Relaxed crystal structures

K5Na7O6 (C2), relaxed in r2SCAN:
{"group": "C2", "cell": {"a": 5.903, "b": 17.674, "c": 5.896, "beta": 89.53}, "sites": [["K", "2a", 0, 0.988, 0], ["K", "2a", 0, 0.1576, 0], ["K", "2a", 0, 0.3257, 0], ["K", "2a", 0, 0.4916, 0], ["Na", "2a", 0, 0.662, 0], ["Na", "2a", 0, 0.82, 0], ["Na", "2b", 0, 0.9876, 0.5], ["K", "2b", 0, 0.165, 0.5], ["Na", "2b", 0, 0.3361, 0.5], ["Na", "2b", 0, 0.4977, 0.5], ["Na", "2b", 0, 0.6611, 0.5], ["Na", "2b", 0, 0.8243, 0.5], ["O", "4c", 0.2691, 0.0765, 0.2678], ["O", "4c", 0.2855, 0.2448, 0.754], ["O", "4c", 0.2568, 0.4067, 0.2836]]}

K5Na7O6 (P1), no spin, relaxed in r2SCAN:
{"group": "P1", "cell": {"a": 5.947, "b": 8.125, "c": 7.539, "alpha": 105.12, "beta": 65.79, "gamma": 88.01}, "sites": [["K", "1a", 0, 0, 0], ["K", "1a", 0.5002, -0.031, 0.0063], ["K", "1a", 0.3067, 0.3386, 0.3101], ["K", "1a", 0.152, 0.6355, 0.6989], ["K", "1a", 0.1449, 0.1625, 0.655], ["Na", "1a", 0.758, 0.3239, 0.375], ["Na", "1a", 0.702, 0.655, 0.6158], ["Na", "1a", 0.643, 0.1462, 0.6637], ["Na", "1a", -0.0162, 0.5001, 0.0726], ["Na", "1a", 0.5017, 0.4853, -0.0527], ["Na", "1a", 0.8183, 0.8351, 0.3385], ["Na", "1a", 0.31, 0.7925, 0.3416], ["O", "1a", 0.2631, 0.2523, -0.0257], ["O", "1a", 0.5932, 0.5814, 0.345], ["O", "1a", 0.9014, 0.8908, 0.6405], ["O", "1a", 0.8529, 0.4052, 0.6461], ["O", "1a", 0.2148, 0.7285, 0.0462], ["O", "1a", 0.5875, 0.0749, 0.3421]]}

K5Na7O6 (P1), relaxed in r2SCAN:
{"group": "P1", "cell": {"a": 5.947, "b": 8.127, "c": 7.539, "alpha": 105.13, "beta": 65.76, "gamma": 88.03}, "sites": [["K", "1a", 0, 0, 0], ["K", "1a", 0.4997, -0.0307, 0.0067], ["K", "1a", 0.3068, 0.3387, 0.3101], ["K", "1a", 0.1513, 0.6358, 0.6991], ["K", "1a", 0.1444, 0.1627, 0.6553], ["Na", "1a", 0.758, 0.324, 0.375], ["Na", "1a", 0.7013, 0.6552, 0.6163], ["Na", "1a", 0.6426, 0.1462, 0.6638], ["Na", "1a", -0.0166, 0.5001, 0.0729], ["Na", "1a", 0.5014, 0.4853, -0.0527], ["Na", "1a", 0.8182, 0.8352, 0.3386], ["Na", "1a", 0.3099, 0.7926, 0.3418], ["O", "1a", 0.2627, 0.2525, -0.0255], ["O", "1a", 0.593, 0.5815, 0.3454], ["O", "1a", 0.9009, 0.891, 0.6408], ["O", "1a", 0.8528, 0.4052, 0.646], ["O", "1a", 0.2147, 0.7285, 0.0463], ["O", "1a", 0.5873, 0.0749, 0.3423]]}

K5Na7O6 (P1), no spin, relaxed in r2SCAN:
{"group": "P1", "cell": {"a": 5.919, "b": 5.978, "c": 9.393, "alpha": 87.14, "beta": 70.17, "gamma": 89.56}, "sites": [["K", "1a", 0, 0, 0], ["K", "1a", 0.4878, -0.012, 0.0144], ["K", "1a", 0.807, -0.0341, 0.3433], ["K", "1a", 0.804, 0.4715, 0.3693], ["K", "1a", 0.7075, 0.0582, 0.6721], ["Na", "1a", -0.0141, 0.5001, 0.0167], ["Na", "1a", 0.4789, 0.4835, 0.0334], ["Na", "1a", 0.3009, -0.0124, 0.3514], ["Na", "1a", 0.3113, 0.4794, 0.356], ["Na", "1a", 0.227, 0.904, 0.6555], ["Na", "1a", 0.7017, 0.5643, 0.7224], ["Na", "1a", 0.1829, 0.4371, 0.6879], ["O", "1a", 0.1624, 0.2484, 0.189], ["O", "1a", 0.6333, 0.7138, 0.1843], ["O", "1a", 0.0191, 0.7262, 0.5252], ["O", "1a", 0.4373, 0.2029, 0.5116], ["O", "1a", 0.8208, 0.2988, 0.8641], ["O", "1a", 0.3329, 0.7115, 0.8422]]}

K5Na7O6 (P1), no spin, relaxed in r2SCAN:
{"group": "P1", "cell": {"a": 6.006, "b": 6.034, "c": 9.726, "alpha": 83.38, "beta": 67.02, "gamma": 85.7}, "sites": [["K", "1a", 0, 0, 0], ["K", "1a", 0.4983, -0.0102, 0.0047], ["K", "1a", 0.8249, 0.8844, 0.346], ["K", "1a", 0.0261, 0.5009, -0.0168], ["K", "1a", 0.7248, 0.0702, 0.6486], ["Na", "1a", 0.7685, 0.3915, 0.3092], ["Na", "1a", 0.4974, 0.483, 0.0245], ["Na", "1a", 0.3204, 0.9732, 0.3394], ["Na", "1a", 0.2878, 0.4706, 0.3414], ["Na", "1a", 0.2508, 0.8929, 0.6435], ["Na", "1a", 0.7178, 0.5729, 0.7083], ["Na", "1a", 0.1831, 0.4016, 0.6411], ["O", "1a", 0.1557, 0.2422, 0.1902], ["O", "1a", 0.6303, 0.6903, 0.1794], ["O", "1a", 0.0513, 0.7184, 0.5233], ["O", "1a", 0.4639, 0.1821, 0.4765], ["O", "1a", 0.831, 0.282, 0.8412], ["O", "1a", 0.3779, 0.7609, 0.8331]]}

K5Na7O6 (P1), relaxed in r2SCAN:
{"group": "P1", "cell": {"a": 5.919, "b": 5.978, "c": 9.394, "alpha": 87.11, "beta": 70.17, "gamma": 89.55}, "sites": [["K", "1a", 0, 0, 0], ["K", "1a", 0.4877, -0.0113, 0.0145], ["K", "1a", 0.8074, -0.034, 0.3434], ["K", "1a", 0.8043, 0.4717, 0.3691], ["K", "1a", 0.708, 0.0589, 0.672], ["Na", "1a", -0.0139, 0.5003, 0.0165], ["Na", "1a", 0.479, 0.4842, 0.0334], ["Na", "1a", 0.3013, -0.012, 0.3514], ["Na", "1a", 0.3115, 0.4798, 0.3559], ["Na", "1a", 0.2275, 0.9043, 0.6554], ["Na", "1a", 0.7018, 0.5649, 0.7224], ["Na", "1a", 0.183, 0.4374, 0.6878], ["O", "1a", 0.1626, 0.2489, 0.1888], ["O", "1a", 0.6336, 0.7142, 0.1842], ["O", "1a", 0.0193, 0.7264, 0.5253], ["O", "1a", 0.4375, 0.2033, 0.5116], ["O", "1a", 0.821, 0.2993, 0.8641], ["O", "1a", 0.3331, 0.7119, 0.8422]]}
